Relaxed surfaces of Sc2Zn3Ge (Pmc21)

Miller indices refer to the conventional cell with roughly a = 4.2 Å, b = 7.4 Å, c = 6.6 Å. A slab's termination, or an adsorbate's site, needn't be the most stable one. Unless it was free, the lattice is the bulk crystal's, which may come from another functional.

A (011) slab (4 Ge, 8 Sc and 12 Zn atoms), relaxed in RPBE with the first 12 atoms held:
24
Lattice="4.3213 0 0 0 10.0934 0 0 0 23.6855" pbc="T T F"
Zn 2.161 7.859 10.077
Zn 0 3.139 10.397
Sc 2.161 5.019 10.643
Sc 0 10.062 10.664
Zn 2.161 1.934 10.86
Zn 0 7.261 11.221
Zn 0 5.061 12.464
Ge 2.161 0.347 12.887
Sc 0 2.268 13.117
Sc 2.161 7.293 13.118
Zn 0 9.098 13.366
Ge 2.161 4.433 13.744
Zn 0 1.179 7.776
Ge 2.161 6.094 7.839
Sc 2.161 2.924 8.211
Sc 0 7.92 8.159
Zn 0 4.959 8.569
Ge 2.161 10.043 8.613
Zn 2.161 2.301 15.254
Zn 0 7.441 15.297
Sc 0 4.445 15.626
Sc 2.161 9.438 15.559
Zn 0 1.164 15.931
Zn 2.161 6.298 15.958

A (011) slab (4 Ge, 8 Sc and 12 Zn atoms), relaxed in RPBE with the first 13 atoms held:
24
Lattice="4.3213 0 0 0 10.0934 0 0 0 23.6855" pbc="T T F"
Zn 0 1.179 6.526
Ge 2.161 6.094 6.589
Sc 0 7.92 6.909
Sc 2.161 2.924 6.961
Zn 0 4.959 7.319
Ge 2.161 10.043 7.363
Zn 2.161 7.859 8.827
Zn 0 3.139 9.147
Sc 2.161 5.019 9.393
Sc 0 10.062 9.414
Zn 2.161 1.934 9.61
Zn 0 7.261 9.971
Zn 0 5.061 11.214
Ge 2.161 0.296 11.591
Sc 0 2.249 11.89
Sc 2.161 7.267 11.875
Zn 0 9.13 12.179
Ge 2.161 4.33 12.425
Zn 2.161 2.279 14.032
Zn 0 7.402 14.032
Sc 0 4.418 14.344
Sc 2.161 9.421 14.3
Zn 0 1.147 14.684
Zn 2.161 6.253 14.681

A (011) slab (4 Ge, 8 Sc and 12 Zn atoms), relaxed in RPBE with the first 14 atoms held:
24
Lattice="4.3213 0 0 0 10.0934 0 0 0 23.6855" pbc="T T F"
Zn 0 1.164 6.504
Zn 2.161 6.298 6.477
Sc 0 4.445 6.809
Sc 2.161 9.438 6.877
Zn 0 7.441 7.138
Zn 2.161 2.301 7.181
Ge 2.161 4.433 8.691
Zn 0 9.098 9.07
Sc 0 2.268 9.319
Sc 2.161 7.293 9.318
Ge 2.161 0.347 9.548
Zn 0 5.061 9.971
Zn 0 7.261 11.214
Zn 2.161 1.934 11.575
Sc 2.161 5.015 11.768
Sc 0 10.037 11.776
Zn 0 3.107 12.125
Zn 2.161 7.903 12.331
Ge 2.161 10.047 13.834
Zn 0 4.99 13.855
Sc 2.161 2.945 14.234
Sc 0 7.936 14.277
Zn 0 1.189 14.64
Ge 2.161 6.11 14.579

A (011) slab with N added as an adsorbate (8 Ge, 1 N, 16 Sc and 24 Zn atoms), relaxed in RPBE with the first 26 atoms held:
49
Lattice="8.6425 0 0 0 10.0934 0 0 0 23.6855" pbc="T T F"
Zn 0 1.179 6.526
Zn 4.321 1.179 6.526
Ge 2.161 6.094 6.589
Ge 6.482 6.094 6.589
Sc 0 7.92 6.909
Sc 4.321 7.92 6.909
Sc 2.161 2.924 6.961
Sc 6.482 2.924 6.961
Zn 0 4.959 7.319
Zn 4.321 4.959 7.319
Ge 2.161 10.043 7.363
Ge 6.482 10.043 7.363
Zn 2.161 7.859 8.827
Zn 6.482 7.859 8.827
Zn 0 3.139 9.147
Zn 4.321 3.139 9.147
Sc 2.161 5.019 9.393
Sc 6.482 5.019 9.393
Sc 0 10.062 9.414
Sc 4.321 10.062 9.414
Zn 2.161 1.934 9.61
Zn 6.482 1.934 9.61
Zn 0 7.261 9.971
Zn 4.321 7.261 9.971
Zn 0 5.061 11.214
Zn 4.321 5.061 11.214
Ge 2.15 0.313 11.618
Ge 6.492 0.312 11.618
Sc 4.323 2.281 11.884
Sc 8.641 2.271 11.886
Sc 2.185 7.28 11.903
Sc 6.457 7.28 11.903
Zn 0 9.032 12.058
Zn 4.321 9.182 12.261
Ge 2.158 4.374 12.426
Ge 6.484 4.374 12.426
Zn 2.219 2.336 14.017
Zn 6.424 2.341 14.025
Zn -0.001 7.382 14.089
Zn 4.322 7.451 14.112
Sc 0.001 4.434 14.335
Sc 4.32 4.443 14.34
Sc 1.925 9.495 14.408
Sc 6.717 9.496 14.408
Zn 4.321 1.096 14.679
Zn 2.168 6.257 14.697
Zn 6.474 6.254 14.697
Zn 0.001 1.494 14.782
N 0 9.59 14.99

A (011) slab with N added as an adsorbate (8 Ge, 1 N, 16 Sc and 24 Zn atoms), relaxed in RPBE with the first 28 atoms held:
49
Lattice="8.6425 0 0 0 10.0934 0 0 0 23.6855" pbc="T T F"
Zn 0 1.164 6.504
Zn 4.321 1.164 6.504
Zn 2.161 6.298 6.477
Zn 6.482 6.298 6.477
Sc 0 4.445 6.809
Sc 4.321 4.445 6.809
Sc 2.161 9.438 6.877
Sc 6.482 9.438 6.877
Zn 0 7.441 7.138
Zn 4.321 7.441 7.138
Zn 2.161 2.301 7.181
Zn 6.482 2.301 7.181
Ge 2.161 4.433 8.691
Ge 6.482 4.433 8.691
Zn 0 9.098 9.07
Zn 4.321 9.098 9.07
Sc 0 2.268 9.319
Sc 4.321 2.268 9.319
Sc 2.161 7.293 9.318
Sc 6.482 7.293 9.318
Ge 2.161 0.347 9.548
Ge 6.482 0.347 9.548
Zn 0 5.061 9.971
Zn 4.321 5.061 9.971
Zn 0 7.261 11.214
Zn 4.321 7.261 11.214
Zn 2.161 1.934 11.575
Zn 6.482 1.934 11.575
Sc 2.202 5.007 11.791
Sc 6.441 5.008 11.79
Sc 0 10.038 11.77
Sc 4.321 10.028 11.75
Zn 0 3.183 11.977
Zn 4.321 3.084 12.123
Zn 2.156 7.879 12.343
Zn 6.487 7.88 12.342
Zn 0 5.118 13.689
Ge 2.241 10.029 13.818
Ge 6.4 10.029 13.819
Zn 4.324 4.836 13.961
Sc 0.002 7.887 14.301
Sc 4.321 7.883 14.268
Sc 1.788 2.912 14.388
Sc 6.85 2.912 14.385
Zn 4.32 1.435 14.623
Ge 2.173 6.104 14.588
Ge 6.471 6.108 14.588
Zn 8.642 0.675 14.763
N 8.639 2.593 15.165

A (011) slab (8 Ge, 16 Sc and 24 Zn atoms), relaxed in RPBE with the first 26 atoms held:
48
Lattice="8.6425 0 0 0 10.0934 0 0 0 23.6855" pbc="T T F"
Zn 0 1.179 6.526
Zn 4.321 1.179 6.526
Ge 2.161 6.094 6.589
Ge 6.482 6.094 6.589
Sc 0 7.92 6.909
Sc 4.321 7.92 6.909
Sc 2.161 2.924 6.961
Sc 6.482 2.924 6.961
Zn 0 4.959 7.319
Zn 4.321 4.959 7.319
Ge 2.161 10.043 7.363
Ge 6.482 10.043 7.363
Zn 2.161 7.859 8.827
Zn 6.482 7.859 8.827
Zn 0 3.139 9.147
Zn 4.321 3.139 9.147
Sc 2.161 5.019 9.393
Sc 6.482 5.019 9.393
Sc 0 10.062 9.414
Sc 4.321 10.062 9.414
Zn 2.161 1.934 9.61
Zn 6.482 1.934 9.61
Zn 0 7.261 9.971
Zn 4.321 7.261 9.971
Zn 0 5.061 11.214
Zn 4.321 5.061 11.214
Ge 2.162 0.296 11.587
Ge 6.48 0.296 11.586
Sc -0.001 2.257 11.898
Sc 4.322 2.254 11.9
Sc 2.161 7.272 11.879
Sc 6.481 7.272 11.879
Zn 0 9.139 12.184
Zn 4.321 9.13 12.178
Ge 2.162 4.336 12.428
Ge 6.48 4.335 12.428
Zn 0 7.409 14.038
Zn 4.321 7.417 14.048
Zn 2.163 2.297 14.057
Zn 6.48 2.298 14.06
Sc 0 4.429 14.348
Sc 4.321 4.434 14.348
Sc 2.159 9.441 14.292
Sc 6.484 9.441 14.292
Zn 0 1.168 14.687
Zn 4.321 1.161 14.701
Zn 2.16 6.268 14.687
Zn 6.483 6.268 14.687
